Relaxed structures from a DFT study of a W vacancy in a stack of amorphous SiO2 between W(110) electrodes with 1.8 more O per nm²

They can include metastable forms and reference structures, such as a clean host or a free molecule. Learned potentials proposed many of the starting structures, and made any amorphous part.

A periodic cell (O88Si42W79), relaxed in r2SCAN:
209
Lattice="10.3903 0 0 -0.9665 10.9352 0 -0.2517 0.1854 28.5245" pbc="T T T"
W 4.725 1.26 0.03
W 7.13 3.436 0.011
W 9.148 10.795 0.03
W 9.817 2.669 0.051
W 1.858 4.706 0.069
W 6.978 6.146 0.079
W 1.527 7.534 0.061
W 9.408 8.063 0.074
W 4.058 9.578 0.065
W 3.511 0.344 2.193
W 0.881 0.98 2.206
W 8.601 1.685 2.177
W 5.956 2.396 2.209
W 3.304 3.058 2.202
W 0.63 3.704 2.212
W 8.386 4.406 2.2
W 5.695 5.105 2.198
W 3.059 5.799 2.204
W 0.409 6.447 2.221
W 8.137 7.125 2.184
W 5.463 7.847 2.212
W 2.817 8.548 2.212
W 0.161 9.194 2.23
W 7.873 9.876 2.177
W 5.229 10.594 2.242
W 2.09 2.029 4.433
W 7.158 3.391 4.439
W 4.491 4.087 4.441
W 9.572 5.448 4.418
W 6.921 6.12 4.443
W 4.249 6.835 4.429
W 9.343 8.185 4.443
W 6.683 8.863 4.429
W 9.091 10.914 4.442
W 7.399 0.678 4.474
W 4.744 1.353 4.453
W 9.812 2.707 4.468
W 1.84 4.766 4.452
W 1.613 7.501 4.451
W 4.002 9.576 4.467
W 1.355 10.242 4.452
W 8.137 7.163 6.643
W 5.451 7.851 6.637
W 3.51 0.334 6.715
W 0.85 1.017 6.687
W 8.602 1.688 6.749
W 5.935 2.382 6.736
W 3.293 3.087 6.664
W 0.61 3.744 6.662
W 8.377 4.395 6.701
W 5.706 5.12 6.651
W 3.041 5.807 6.708
W 0.397 6.474 6.69
W 2.793 8.56 6.698
W 0.157 9.186 6.681
W 7.884 9.914 6.662
W 5.203 10.59 6.74
W 4.24 6.939 8.717
W 1.916 2.196 8.755
W 7.116 3.406 8.811
W 9.663 5.435 8.752
W 6.919 6.143 8.812
W 6.707 8.787 8.78
W 4.609 1.405 8.942
W 1.883 4.801 8.869
W 9.355 8.153 8.863
W 4.059 9.605 8.929
W 1.343 10.227 8.903
W 9.032 10.829 8.851
W 4.5 4.049 9.02
W 7.446 0.671 9.113
W 1.596 7.572 9.094
O 2.847 10.822 10.074
O 0.937 1.059 10.235
O 6.173 4.673 10.3
O 7.732 2.304 10.458
O 3.168 4.81 10.588
O 4.453 2.654 10.705
Si 7.64 7.712 10.922
Si 6.19 9.822 10.974
O 1.498 7.424 11.064
O 9.311 7.47 11.178
Si 6.97 5.505 11.522
O 4.617 9.551 11.534
Si 3.418 3.542 11.607
Si 0.847 1.734 11.755
O 9.884 2.55 11.938
O 2.076 2.741 11.935
Si 8.312 2.843 11.888
O 8.108 4.45 12.012
O 7.124 8.856 12.019
Si 0.278 7.559 12.107
O 5.893 5.82 12.676
O 0.165 9.008 12.786
O 0.954 0.618 12.885
Si 3.94 10.064 12.917
O 2.366 10.38 12.863
O 4.001 4.037 13.019
O 7.589 2.191 13.157
O 5.623 0.518 13.284
O 0.355 6.513 13.383
Si 0.859 10.305 13.409
Si 4.882 5.179 13.745
Si 6.807 1.175 14.125
O 4.247 8.965 14.053
O 3.986 6.34 14.368
O 6.86 10.979 14.679
O 5.703 4.528 14.936
Si 0.714 6.918 14.933
O 2.045 7.839 14.927
Si 3.65 7.792 14.96
O 0.762 10.293 15.018
O 6.14 1.958 15.372
O -0.403 7.909 15.546
Si 6.096 3.436 16.022
O 0.916 5.7 15.967
Si -0.098 9.412 16.077
Si 7.546 10.955 16.144
O 8.849 10.06 16.234
O 7.61 3.84 16.439
O 8.909 1.525 16.508
O 4.198 8.039 16.45
O -0.134 3.593 16.964
Si 8.787 2.979 17.139
O 5.017 3.439 17.224
O 6.517 10.35 17.206
Si 0.939 4.748 17.274
O 2.455 4.203 17.429
O 0.699 9.389 17.473
Si 4.175 7.835 18.046
O 5.169 0.311 18.065
Si 3.701 3.499 18.178
O 4.846 6.394 18.309
Si 5.547 10.421 18.456
O 3.243 2.01 18.602
O 2.648 7.989 18.596
O 8.313 2.869 18.669
O 0.462 5.412 18.688
O 5.107 8.91 18.82
Si 1.469 9.092 18.852
Si 4.066 0.752 19.178
O 2.098 10.46 19.444
O 4.154 4.269 19.539
O 6.723 4.919 19.553
Si 5.21 5.499 19.609
O 7.206 0.211 19.734
Si 7.783 3.74 19.916
O 0.404 8.576 19.947
Si 0.198 5.006 20.247
O 4.905 1.147 20.515
O 9.107 4.419 20.532
O 1.345 3.943 20.702
Si 6.488 1.152 20.859
O 7.058 2.67 20.883
O 4.973 6.426 20.898
O 0.306 6.293 21.193
Si 0.233 7.881 21.397
O 4.059 8.733 21.967
Si 5.067 7.459 22.13
O 9.209 8.304 22.055
Si 1.941 3.637 22.18
O 6.78 0.521 22.314
O 2.85 2.3 22.28
O 6.615 7.874 22.305
O 1.461 8.255 22.367
O 2.337 10.696 22.552
O 2.848 4.874 22.665
O 9.221 1.47 22.835
Si 2.721 9.156 22.802
Si 7.943 8.416 23.05
O 0.658 3.423 23.161
Si 8.027 0.477 23.332
Si 2.799 1.07 23.345
O 4.554 6.705 23.452
O 7.667 9.939 23.47
O 1.228 0.945 23.799
Si 0.044 2.054 23.76
Si 3.742 5.394 23.895
O 4.856 4.311 24.352
O 8.27 7.613 24.419
O 2.974 8.921 24.38
O 3.724 1.26 24.665
O 7.537 0.993 24.798
O 7.335 3.608 24.918
O 2.78 5.743 25.124
O 9.718 2.4 25.184
Si 6.055 4.462 25.416
Si 8.13 2.329 25.488
O 6.53 6.01 25.543
Si 7.889 6.866 25.788
Si 2.555 8.894 25.922
Si 3.364 1.054 26.274
O 1.564 7.634 26.3
O 1.798 10.317 26.285
O 1.916 1.883 26.413
O 9.089 5.946 26.357
Si 2.189 6.025 26.609
O 3.893 8.616 26.832
O 5.557 3.914 26.857
O 7.943 2.355 27.129
O 7.533 7.893 27.057
O 7.28 10.617 27.347
W 1.781 2.207 28.288
W 9.391 5.549 28.256
W 7.083 0.854 28.501
W 4.254 4.375 28.483
W 4.072 7.022 28.51
W 6.448 9.113 28.487
W 1.097 10.402 28.517

A periodic cell (O88Si42W79), relaxed in r2SCAN:
209
Lattice="10.3903 0 0 -0.9665 10.9352 0 -0.2517 0.1854 28.5245" pbc="T T T"
W 4.752 1.238 0.046
W 7.157 3.414 0.02
W 4.353 6.814 0
W 1.38 10.194 0.012
W 9.177 10.774 0.044
W 9.842 2.648 0.061
W 1.885 4.683 0.081
W 7.007 6.124 0.093
W 1.556 7.509 0.076
W 9.435 8.038 0.094
W 4.089 9.55 0.074
W 3.54 0.317 2.211
W 0.909 0.954 2.221
W 8.631 1.662 2.189
W 5.985 2.371 2.225
W 3.331 3.031 2.222
W 0.658 3.68 2.226
W 8.413 4.382 2.215
W 5.724 5.079 2.21
W 3.089 5.77 2.218
W 0.439 6.419 2.238
W 8.168 7.101 2.202
W 5.493 7.822 2.224
W 2.849 8.519 2.226
W 0.191 9.168 2.244
W 7.903 9.851 2.193
W 5.26 10.569 2.259
W 9.602 5.421 4.436
W 4.283 6.803 4.442
W 6.718 8.842 4.449
W 7.43 0.656 4.485
W 4.777 1.328 4.472
W 2.121 2.002 4.456
W 9.845 2.677 4.483
W 7.188 3.369 4.454
W 4.517 4.06 4.464
W 1.871 4.733 4.475
W 6.951 6.095 4.461
W 1.645 7.47 4.466
W 9.373 8.163 4.457
W 4.039 9.548 4.473
W 1.389 10.216 4.468
W 9.126 10.891 4.455
W 3.57 0.288 6.729
W 0.889 0.986 6.724
W 3.324 3.031 6.704
W 0.631 3.711 6.694
W 8.403 4.372 6.715
W 5.739 5.087 6.666
W 3.064 5.761 6.734
W 0.422 6.442 6.708
W 8.173 7.149 6.655
W 5.477 7.825 6.655
W 2.84 8.5 6.691
W 0.203 9.147 6.705
W 7.922 9.897 6.672
W 5.249 10.556 6.739
W 8.64 1.662 6.755
W 5.969 2.344 6.76
W 4.271 6.887 8.741
W 2.034 2.08 8.828
W 7.157 3.388 8.841
W 9.682 5.42 8.771
W 6.959 6.127 8.82
W 6.748 8.782 8.791
W 1.88 4.761 8.863
W 9.382 8.162 8.867
W 1.467 10.134 8.86
W 9.133 10.898 8.899
W 4.705 1.335 9.015
W 4.538 4.025 9.025
W 4.129 9.518 8.951
W 7.441 0.683 9.101
W 1.646 7.515 9.173
O 2.951 0.711 10.042
O 0.39 1.401 10.188
O 6.193 4.668 10.292
O 7.868 2.345 10.48
O 3.209 4.821 10.567
O 4.514 2.688 10.729
Si 7.59 7.74 10.94
Si 6.104 9.862 10.934
O 1.447 7.405 11.123
O 9.246 7.492 11.235
O 4.453 9.66 11.38
Si 6.887 5.544 11.547
Si 3.392 3.532 11.578
Si 0.686 1.853 11.737
O 1.985 2.798 11.772
Si 8.262 2.921 11.962
O 6.96 8.866 12.013
O 8.028 4.524 12.082
Si 0.216 7.572 12.152
O 9.818 2.686 12.267
O 5.728 5.818 12.634
O 0.928 0.645 12.751
O 0.101 9.029 12.807
O 2.311 10.381 12.841
Si 3.869 10.027 12.863
O 3.885 3.989 13.039
O 7.386 2.253 13.123
O 5.598 0.418 13.326
O 0.3 6.539 13.434
Si 0.792 10.356 13.363
Si 4.778 5.138 13.74
O 4.218 8.828 13.877
Si 6.751 1.176 14.121
O 3.873 6.265 14.42
O 7.876 0.13 14.637
O 5.658 4.487 14.889
Si 3.611 7.768 14.915
O 2.011 7.908 14.916
Si 0.683 6.98 14.964
O 0.68 10.389 14.975
O 6.08 1.925 15.39
O -0.426 7.983 15.568
Si 6.036 3.419 16.006
O 0.923 5.796 16.025
Si -0.12 9.495 16.072
Si 7.529 11.014 16.131
O 8.821 10.113 16.282
O 7.539 3.844 16.433
O 4.2 8.077 16.383
O 8.888 1.567 16.546
O -0.188 3.677 16.885
Si 8.754 3.037 17.128
O 6.437 10.404 17.126
O 4.956 3.446 17.206
Si 0.905 4.784 17.282
O 2.405 4.202 17.435
O 0.714 9.49 17.45
Si 4.166 7.872 17.985
O 5.121 0.349 18.059
Si 3.66 3.517 18.183
O 4.832 6.43 18.271
Si 5.512 10.465 18.411
O 2.636 8.029 18.529
O 3.207 2.037 18.648
O 8.347 2.966 18.676
O 0.422 5.395 18.715
O 5.091 8.946 18.766
Si 1.462 9.128 18.826
Si 4.042 0.777 19.2
O 4.13 4.316 19.521
O 6.704 4.959 19.546
O 2.089 10.473 19.476
Si 5.19 5.543 19.58
O 7.195 0.254 19.677
Si 7.773 3.795 19.929
O 0.398 8.571 19.906
Si 0.181 5.013 20.281
O 4.906 1.162 20.522
O 9.076 4.47 20.595
O 1.319 3.939 20.736
Si 6.496 1.173 20.834
O 7.047 2.697 20.864
O 4.955 6.472 20.868
O 0.335 6.311 21.203
Si 0.25 7.902 21.374
O 4.098 8.76 21.989
Si 5.087 7.469 22.126
O 9.232 8.319 22.051
Si 1.942 3.643 22.205
O 6.819 0.528 22.276
O 2.861 2.311 22.3
O 6.643 7.853 22.298
O 1.488 8.296 22.321
O 2.381 10.717 22.572
O 2.855 4.88 22.678
O 9.249 1.466 22.842
Si 2.746 9.171 22.805
Si 7.965 8.411 23.047
O 0.674 3.422 23.204
Si 8.045 0.475 23.317
Si 2.823 1.08 23.366
O 4.576 6.7 23.441
O 7.672 9.932 23.462
O 1.252 0.938 23.815
Si 0.064 2.043 23.782
Si 3.768 5.393 23.898
O 4.883 4.309 24.351
O 8.293 7.612 24.421
O 2.968 8.9 24.382
O 3.745 1.267 24.689
O 7.54 0.985 24.782
O 7.359 3.597 24.929
O 2.821 5.744 25.141
O 9.731 2.368 25.207
Si 6.08 4.455 25.42
Si 8.14 2.308 25.495
O 6.557 6.003 25.543
Si 7.915 6.86 25.79
Si 2.569 8.876 25.93
Si 3.383 1.04 26.294
O 1.581 7.617 26.316
O 1.82 10.302 26.298
O 1.931 1.861 26.434
O 9.115 5.936 26.36
Si 2.212 6.007 26.621
O 3.91 8.599 26.837
O 5.584 3.908 26.862
O 7.954 2.325 27.137
O 7.563 7.878 27.068
O 7.31 10.597 27.363
W 1.808 2.185 28.309
W 9.42 5.528 28.253
W 7.106 0.834 28.513
W 4.284 4.348 28.496
W 6.477 9.091 28.5
